Relaxed surfaces of CaSnAs2 (R-3m)

Miller indices refer to the conventional cell with roughly a = 4.0 Å, c = 20.1 Å. A slab's termination, or an adsorbate's site, needn't be the most stable one. Unless it was free, the lattice is the bulk crystal's, which may come from another functional.

A (10-17) slab (8 As, 4 Ca and 4 Sn atoms), relaxed in RPBE with the first 6 atoms held:
16
Lattice="4.1153 0 0 -2.0577 10.9245 0 0 0 23.8219" pbc="T T F"
As 0 7.666 10.264
Ca 2.058 5.498 10.977
As 0 3.331 11.689
Sn 2.058 1.393 12.132
As 2.058 10.379 12.575
Ca 0 8.211 13.288
Sn 0 6.491 7.65
As 2.058 4.717 8.069
Ca 0 2.767 8.71
As 2.058 0.599 9.377
Sn 2.058 9.673 10.005
Sn 0 3.86 14.475
As 2.058 2.028 14.9
Ca 2.058 10.792 15.467
As 2.058 7.318 15.559
As 0 8.572 16.424

A (10-17) slab (8 As, 4 Ca and 4 Sn atoms), relaxed in RPBE with the first 10 atoms held:
16
Lattice="4.1153 0 0 -2.0577 10.9245 0 0 0 23.8219" pbc="T T F"
Sn 0 6.491 6.4
As 2.058 4.717 6.819
Ca 0 2.767 7.46
As 2.058 0.599 8.127
Sn 2.058 9.673 8.755
As 0 7.666 9.014
Ca 2.058 5.498 9.727
As 0 3.331 10.439
Sn 2.058 1.393 10.882
As 2.058 10.379 11.325
Ca 0 8.361 12.014
Sn 0 3.864 13.225
As 2.058 2.029 13.646
Ca 2.058 10.822 14.232
As 2.058 7.378 14.273
As 0 8.6 15.171

A (10-17) slab (8 As, 4 Ca and 4 Sn atoms), relaxed in RPBE with the first 10 atoms held:
16
Lattice="4.1153 0 0 -2.0577 10.9245 0 0 0 23.8219" pbc="T T F"
As 0 8.572 6.148
As 2.058 7.318 7.013
Ca 2.058 10.792 7.105
As 2.058 2.028 7.672
Sn 0 3.86 8.097
Ca 0 8.211 9.284
As 2.058 10.379 9.997
Sn 2.058 1.393 10.439
As 0 3.331 10.882
Ca 2.058 5.498 11.595
As 0 7.617 12.205
Sn 2.058 9.648 12.56
As 2.058 0.58 13.192
Ca 0 2.752 13.858
As 2.058 4.71 14.501
Sn 0 6.497 14.858

A (10-17) slab with H added as an adsorbate (16 As, 8 Ca, 1 H and 8 Sn atoms), relaxed in RPBE with the first 20 atoms held:
33
Lattice="8.2307 0 0 -2.0577 10.9245 0 0 0 23.8219" pbc="T T F"
As 0 8.572 6.148
As 4.115 8.572 6.148
As 2.058 7.318 7.013
As 6.173 7.318 7.013
Ca 2.058 10.792 7.105
Ca 6.173 10.792 7.105
As 2.058 2.028 7.672
As 6.173 2.028 7.672
Sn 0 3.86 8.097
Sn 4.115 3.86 8.097
Ca 0 8.211 9.284
Ca 4.115 8.211 9.284
As 2.058 10.379 9.997
As 6.173 10.379 9.997
Sn 2.058 1.393 10.439
Sn 6.173 1.393 10.439
As 0 3.331 10.882
As 4.115 3.331 10.882
Ca 2.058 5.498 11.595
Ca 6.173 5.498 11.595
As 0.005 7.588 12.193
As 4.11 7.579 12.202
Sn 2.083 9.587 12.558
Sn 6.148 9.585 12.556
As 6.174 0.57 13.165
As 2.058 0.335 13.744
Ca -0.002 2.725 13.856
Ca 4.118 2.723 13.855
As 2.056 4.673 14.493
As 6.176 4.68 14.509
Sn 0.002 6.468 14.859
Sn 4.114 6.458 14.863
H 0 10.468 15.064

A (10-17) slab with H added as an adsorbate (16 As, 8 Ca, 1 H and 8 Sn atoms), relaxed in RPBE with the first 20 atoms held:
33
Lattice="8.2307 0 0 -2.0577 10.9245 0 0 0 23.8219" pbc="T T F"
Sn 0 6.491 6.4
Sn 4.115 6.491 6.4
As 2.058 4.717 6.819
As 6.173 4.717 6.819
Ca 0 2.767 7.46
Ca 4.115 2.767 7.46
As 2.058 0.599 8.127
As 6.173 0.599 8.127
Sn 2.058 9.673 8.755
Sn 6.173 9.673 8.755
As 0 7.666 9.014
As 4.115 7.666 9.014
Ca 2.058 5.498 9.727
Ca 6.173 5.498 9.727
As 0 3.331 10.439
As 4.115 3.331 10.439
Sn 2.058 1.393 10.882
Sn 6.173 1.393 10.882
As 2.058 10.379 11.325
As 6.173 10.379 11.325
H 2.059 6.917 11.597
Ca 0.195 8.162 12.095
Ca 3.92 8.163 12.096
Sn -0.014 3.963 13.173
Sn 4.129 3.972 13.181
As 6.165 2.132 13.622
As 2.066 2.16 13.618
Ca 0.004 0.066 14.185
Ca 4.111 0.074 14.228
As 6.172 7.658 14.49
As 2.06 7.69 14.734
As -0.046 8.927 15.358
As 4.162 8.925 15.359

A (10-17) slab (16 As, 8 Ca and 8 Sn atoms), relaxed in RPBE with the first 20 atoms held:
32
Lattice="8.2307 0 0 -2.0577 10.9245 0 0 0 23.8219" pbc="T T F"
As 0 8.572 6.148
As 4.115 8.572 6.148
As 2.058 7.318 7.013
As 6.173 7.318 7.013
Ca 2.058 10.792 7.105
Ca 6.173 10.792 7.105
As 2.058 2.028 7.672
As 6.173 2.028 7.672
Sn 0 3.86 8.097
Sn 4.115 3.86 8.097
Ca 0 8.211 9.284
Ca 4.115 8.211 9.284
As 2.058 10.379 9.997
As 6.173 10.379 9.997
Sn 2.058 1.393 10.439
Sn 6.173 1.393 10.439
As 0 3.331 10.882
As 4.115 3.331 10.882
Ca 2.058 5.498 11.595
Ca 6.173 5.498 11.595
As -0.001 7.609 12.191
As 4.116 7.613 12.202
Sn 2.059 9.643 12.559
Sn 6.172 9.642 12.558
As 2.058 0.576 13.201
As 6.173 0.583 13.185
Ca -0.006 2.744 13.876
Ca 4.123 2.747 13.877
As 2.058 4.701 14.503
As 6.175 4.714 14.514
Sn 0.007 6.495 14.848
Sn 4.111 6.495 14.859

A (10-17) slab with OH added as an adsorbate (16 As, 8 Ca, 1 H, 1 O and 8 Sn atoms), relaxed in RPBE with the first 20 atoms held:
34
Lattice="8.2307 0 0 -2.0577 10.9245 0 0 0 23.8219" pbc="T T F"
Sn 0 6.491 6.4
Sn 4.115 6.491 6.4
As 2.058 4.717 6.819
As 6.173 4.717 6.819
Ca 0 2.767 7.46
Ca 4.115 2.767 7.46
As 2.058 0.599 8.127
As 6.173 0.599 8.127
Sn 2.058 9.673 8.755
Sn 6.173 9.673 8.755
As 0 7.666 9.014
As 4.115 7.666 9.014
Ca 2.058 5.498 9.727
Ca 6.173 5.498 9.727
As 0 3.331 10.439
As 4.115 3.331 10.439
Sn 2.058 1.393 10.882
Sn 6.173 1.393 10.882
As 2.058 10.379 11.325
As 6.173 10.379 11.325
O 6.175 6.714 11.777
Ca 4.319 8.15 12.119
Ca -0.203 8.154 12.121
H 6.176 6.149 12.573
Sn 0.036 3.938 13.193
Sn 4.083 3.926 13.188
As 2.051 2.109 13.647
As 6.183 2.149 13.625
Ca -0.008 0.084 14.249
Ca 4.127 0.065 14.189
As 2.061 7.67 14.55
As 6.181 7.752 14.963
As 0.077 8.99 15.411
As 4.047 8.99 15.409

A (10-17) slab with OH added as an adsorbate (16 As, 8 Ca, 1 H, 1 O and 8 Sn atoms), relaxed in RPBE with the first 20 atoms held:
34
Lattice="8.2307 0 0 -2.0577 10.9245 0 0 0 23.8219" pbc="T T F"
Sn 0 6.491 6.4
Sn 4.115 6.491 6.4
As 2.058 4.717 6.819
As 6.173 4.717 6.819
Ca 0 2.767 7.46
Ca 4.115 2.767 7.46
As 2.058 0.599 8.127
As 6.173 0.599 8.127
Sn 2.058 9.673 8.755
Sn 6.173 9.673 8.755
As 0 7.666 9.014
As 4.115 7.666 9.014
Ca 2.058 5.498 9.727
Ca 6.173 5.498 9.727
As 0 3.331 10.439
As 4.115 3.331 10.439
Sn 2.058 1.393 10.882
Sn 6.173 1.393 10.882
As 2.058 10.379 11.325
As 6.173 10.379 11.325
Ca 4.116 8.365 11.782
Ca 0.002 8.263 12.069
Sn -0.018 3.453 13.178
Sn 4.136 3.904 13.161
As 2.314 6.407 13.278
As 5.924 6.439 13.298
As 6.116 1.87 13.741
As 2.136 1.974 13.71
Ca 1.997 10.532 14.213
Ca -1.924 10.664 14.198
As -0.002 5.873 14.408
O 0.007 9.416 14.42
As 4.095 7.57 14.705
H -0.02 8.585 14.93

A (10-17) slab (16 As, 8 Ca and 8 Sn atoms), relaxed in RPBE with the first 20 atoms held:
32
Lattice="8.2307 0 0 -2.0577 10.9245 0 0 0 23.8219" pbc="T T F"
Sn 0 6.491 6.4
Sn 4.115 6.491 6.4
As 2.058 4.717 6.819
As 6.173 4.717 6.819
Ca 0 2.767 7.46
Ca 4.115 2.767 7.46
As 2.058 0.599 8.127
As 6.173 0.599 8.127
Sn 2.058 9.673 8.755
Sn 6.173 9.673 8.755
As 0 7.666 9.014
As 4.115 7.666 9.014
Ca 2.058 5.498 9.727
Ca 6.173 5.498 9.727
As 0 3.331 10.439
As 4.115 3.331 10.439
Sn 2.058 1.393 10.882
Sn 6.173 1.393 10.882
As 2.058 10.379 11.325
As 6.173 10.379 11.325
Ca 0.004 8.361 12.016
Ca 4.112 8.363 12.016
Sn 0.001 3.865 13.236
Sn 4.114 3.859 13.236
As 2.055 2.022 13.657
As 6.175 2.024 13.656
Ca 2.057 10.828 14.24
Ca 6.173 10.832 14.238
As 2.06 7.407 14.276
As 6.17 7.413 14.262
As -0.003 8.601 15.18
As 4.117 8.603 15.185

A (1 0 -1 10) slab (8 As, 4 Ca and 4 Sn atoms), relaxed in RPBE with the first 8 atoms held:
16
Lattice="4.1153 0 0 0 13.8319 0 0 0 23.3865" pbc="T T F"
As 0 6.667 10.096
As 2.058 13.401 10.4
Ca 2.058 4.649 11.161
Sn 0 11.565 11.161
As 2.058 9.728 11.921
As 0 2.631 12.226
Sn 2.058 0.794 12.986
Ca 0 7.71 12.986
Sn 0 5.079 7.687
As 2.058 3.428 8.422
Ca 0 1.573 9.416
Sn 2.058 8.43 9.463
As 0 12.714 13.758
Ca 2.058 10.736 14.679
As 2.058 7.354 15.391
As 0 8.682 16.051

A (1 0 -1 10) slab (8 As, 4 Ca and 4 Sn atoms), relaxed in RPBE with the first 10 atoms held:
16
Lattice="4.1153 0 0 0 13.8319 0 0 0 23.3865" pbc="T T F"
Sn 0 5.079 6.437
As 2.058 3.428 7.172
Ca 0 1.573 8.166
Sn 2.058 8.43 8.213
As 0 6.667 8.846
As 2.058 13.401 9.15
Ca 2.058 4.649 9.911
Sn 0 11.565 9.911
As 2.058 9.728 10.671
As 0 2.631 10.976
Sn 2.058 0.808 11.471
Ca 0 7.883 11.657
As 0 12.845 12.464
Ca 2.058 10.881 13.377
As 2.058 7.511 14.096
As 0 8.828 14.758

A (1 0 -1 10) slab (8 As, 4 Ca and 4 Sn atoms), relaxed in RPBE with the first 10 atoms held:
16
Lattice="4.1153 0 0 0 13.8319 0 0 0 23.3865" pbc="T T F"
As 0 8.682 6.086
As 2.058 7.354 6.745
Ca 2.058 10.736 7.458
As 0 12.714 8.378
Sn 2.058 0.794 9.15
Ca 0 7.71 9.15
As 0 2.631 9.911
As 2.058 9.728 10.215
Ca 2.058 4.649 10.976
Sn 0 11.565 10.976
As 2.058 13.366 11.708
As 0 6.562 11.861
Sn 2.058 8.31 12.599
Ca 0 1.552 12.708
As 2.058 3.403 13.718
Sn 0 5.081 14.383

A (1 0 -1 10) slab with H added as an adsorbate (16 As, 8 Ca, 1 H and 8 Sn atoms), relaxed in RPBE with the first 20 atoms held:
33
Lattice="8.2307 0 0 0 13.8319 0 0 0 23.3865" pbc="T T F"
Sn 0 5.079 6.437
Sn 4.115 5.079 6.437
As 2.058 3.428 7.172
As 6.173 3.428 7.172
Ca 0 1.573 8.166
Ca 4.115 1.573 8.166
Sn 2.058 8.43 8.213
Sn 6.173 8.43 8.213
As 0 6.667 8.846
As 4.115 6.667 8.846
As 2.058 13.401 9.15
As 6.173 13.401 9.15
Ca 2.058 4.649 9.911
Ca 6.173 4.649 9.911
Sn 0 11.565 9.911
Sn 4.115 11.565 9.911
As 2.058 9.728 10.671
As 6.173 9.728 10.671
As 0 2.631 10.976
As 4.115 2.631 10.976
Sn 2.056 0.961 11.408
Ca 4.189 7.815 11.513
Sn 6.178 0.952 11.578
Ca 8.154 7.782 11.698
As 3.336 12.468 12.601
As 0.733 12.603 12.56
Ca 6.146 11.658 12.95
As 2.169 6.806 13.341
Ca 1.84 10.016 13.703
As 6.065 7.091 13.986
As 7.093 9.293 14.387
As 3.835 7.831 14.644
H 7.845 9.036 15.711

A (1 0 -1 10) slab with H added as an adsorbate (16 As, 8 Ca, 1 H and 8 Sn atoms), relaxed in RPBE with the first 20 atoms held:
33
Lattice="8.2307 0 0 0 13.8319 0 0 0 23.3865" pbc="T T F"
Sn 0 5.079 6.437
Sn 4.115 5.079 6.437
As 2.058 3.428 7.172
As 6.173 3.428 7.172
Ca 0 1.573 8.166
Ca 4.115 1.573 8.166
Sn 2.058 8.43 8.213
Sn 6.173 8.43 8.213
As 0 6.667 8.846
As 4.115 6.667 8.846
As 2.058 13.401 9.15
As 6.173 13.401 9.15
Ca 2.058 4.649 9.911
Ca 6.173 4.649 9.911
Sn 0 11.565 9.911
Sn 4.115 11.565 9.911
As 2.058 9.728 10.671
As 6.173 9.728 10.671
As 0 2.631 10.976
As 4.115 2.631 10.976
Sn 2.057 0.811 11.473
Sn 6.173 0.818 11.459
H 2.058 6.334 11.537
Ca 0.231 7.651 11.736
Ca 3.885 7.652 11.737
As 0.012 12.875 12.458
As 4.104 12.875 12.458
Ca 2.059 10.912 13.377
Ca 6.172 10.924 13.351
As 6.178 7.678 14.099
As 2.064 7.687 14.497
As 8.191 9.004 14.848
As 4.159 9.005 14.852

A (1 0 -1 10) slab with H added as an adsorbate (16 As, 8 Ca, 1 H and 8 Sn atoms), relaxed in RPBE with the first 20 atoms held:
33
Lattice="8.2307 0 0 0 13.8319 0 0 0 23.3865" pbc="T T F"
As 0 8.682 6.086
As 4.115 8.682 6.086
As 2.058 7.354 6.745
As 6.173 7.354 6.745
Ca 2.058 10.736 7.458
Ca 6.173 10.736 7.458
As 0 12.714 8.378
As 4.115 12.714 8.378
Sn 2.058 0.794 9.15
Sn 6.173 0.794 9.15
Ca 0 7.71 9.15
Ca 4.115 7.71 9.15
As 0 2.631 9.911
As 4.115 2.631 9.911
As 2.058 9.728 10.215
As 6.173 9.728 10.215
Ca 2.058 4.649 10.976
Ca 6.173 4.649 10.976
Sn 0 11.565 10.976
Sn 4.115 11.565 10.976
As 2.058 13.391 11.727
As 6.173 13.359 11.719
As 0.019 6.553 11.885
As 4.096 6.553 11.885
Ca 4.16 1.501 12.632
Ca 8.186 1.501 12.632
Sn 6.173 8.328 12.588
Sn 2.058 8.353 12.598
As 6.173 3.408 13.747
As 2.058 3.475 13.92
Sn 4.248 5.216 14.411
Sn 8.098 5.216 14.411
H 2.058 2.943 15.354

A (1 0 -1 10) slab (16 As, 8 Ca and 8 Sn atoms), relaxed in RPBE with the first 20 atoms held:
32
Lattice="8.2307 0 0 0 13.8319 0 0 0 23.3865" pbc="T T F"
Sn 0 5.079 6.437
Sn 4.115 5.079 6.437
As 2.058 3.428 7.172
As 6.173 3.428 7.172
Ca 0 1.573 8.166
Ca 4.115 1.573 8.166
Sn 2.058 8.43 8.213
Sn 6.173 8.43 8.213
As 0 6.667 8.846
As 4.115 6.667 8.846
As 2.058 13.401 9.15
As 6.173 13.401 9.15
Ca 2.058 4.649 9.911
Ca 6.173 4.649 9.911
Sn 0 11.565 9.911
Sn 4.115 11.565 9.911
As 2.058 9.728 10.671
As 6.173 9.728 10.671
As 0 2.631 10.976
As 4.115 2.631 10.976
Sn 2.053 0.958 11.415
Ca 4.122 7.827 11.492
Sn 6.175 0.911 11.594
Ca 0.01 7.819 11.753
As 0.714 12.573 12.537
As 3.364 12.472 12.564
Ca 6.115 11.39 13.114
As 2.261 6.684 13.388
Ca 1.896 10.06 13.789
As 6.059 7.72 13.873
As 3.789 7.919 14.729
As 7.412 9.421 14.773

A (1 0 -1 10) slab with OH added as an adsorbate (16 As, 8 Ca, 1 H, 1 O and 8 Sn atoms), relaxed in RPBE with the first 20 atoms held:
34
Lattice="8.2307 0 0 0 13.8319 0 0 0 23.3865" pbc="T T F"
Sn 0 5.079 6.437
Sn 4.115 5.079 6.437
As 2.058 3.428 7.172
As 6.173 3.428 7.172
Ca 0 1.573 8.166
Ca 4.115 1.573 8.166
Sn 2.058 8.43 8.213
Sn 6.173 8.43 8.213
As 0 6.667 8.846
As 4.115 6.667 8.846
As 2.058 13.401 9.15
As 6.173 13.401 9.15
Ca 2.058 4.649 9.911
Ca 6.173 4.649 9.911
Sn 0 11.565 9.911
Sn 4.115 11.565 9.911
As 2.058 9.728 10.671
As 6.173 9.728 10.671
As 0 2.631 10.976
As 4.115 2.631 10.976
Sn 2.057 0.823 11.447
Sn 6.173 0.815 11.466
O 6.172 6.147 11.783
Ca 4.355 7.637 11.757
Ca 7.992 7.636 11.76
As 4.132 12.891 12.452
As 8.217 12.89 12.452
H 6.173 5.668 12.629
Ca 2.062 10.969 13.343
Ca 6.175 10.951 13.384
As 2.07 7.759 14.103
As 6.186 7.784 14.717
As 0.058 9.098 14.874
As 4.071 9.094 14.872

A (1 0 -1 10) slab (16 As, 8 Ca and 8 Sn atoms), relaxed in RPBE with the first 20 atoms held:
32
Lattice="8.2307 0 0 0 13.8319 0 0 0 23.3865" pbc="T T F"
Sn 0 5.079 6.437
Sn 4.115 5.079 6.437
As 2.058 3.428 7.172
As 6.173 3.428 7.172
Ca 0 1.573 8.166
Ca 4.115 1.573 8.166
Sn 2.058 8.43 8.213
Sn 6.173 8.43 8.213
As 0 6.667 8.846
As 4.115 6.667 8.846
As 2.058 13.401 9.15
As 6.173 13.401 9.15
Ca 2.058 4.649 9.911
Ca 6.173 4.649 9.911
Sn 0 11.565 9.911
Sn 4.115 11.565 9.911
As 2.058 9.728 10.671
As 6.173 9.728 10.671
As 0 2.631 10.976
As 4.115 2.631 10.976
Sn 2.058 0.805 11.473
Sn 6.173 0.805 11.472
Ca 4.117 7.885 11.661
Ca 8.23 7.885 11.66
As 4.116 12.843 12.463
As 8.229 12.842 12.463
Ca 2.058 10.879 13.38
Ca 6.172 10.881 13.38
As 2.058 7.508 14.093
As 6.173 7.503 14.097
As 4.116 8.817 14.757
As 8.229 8.817 14.756
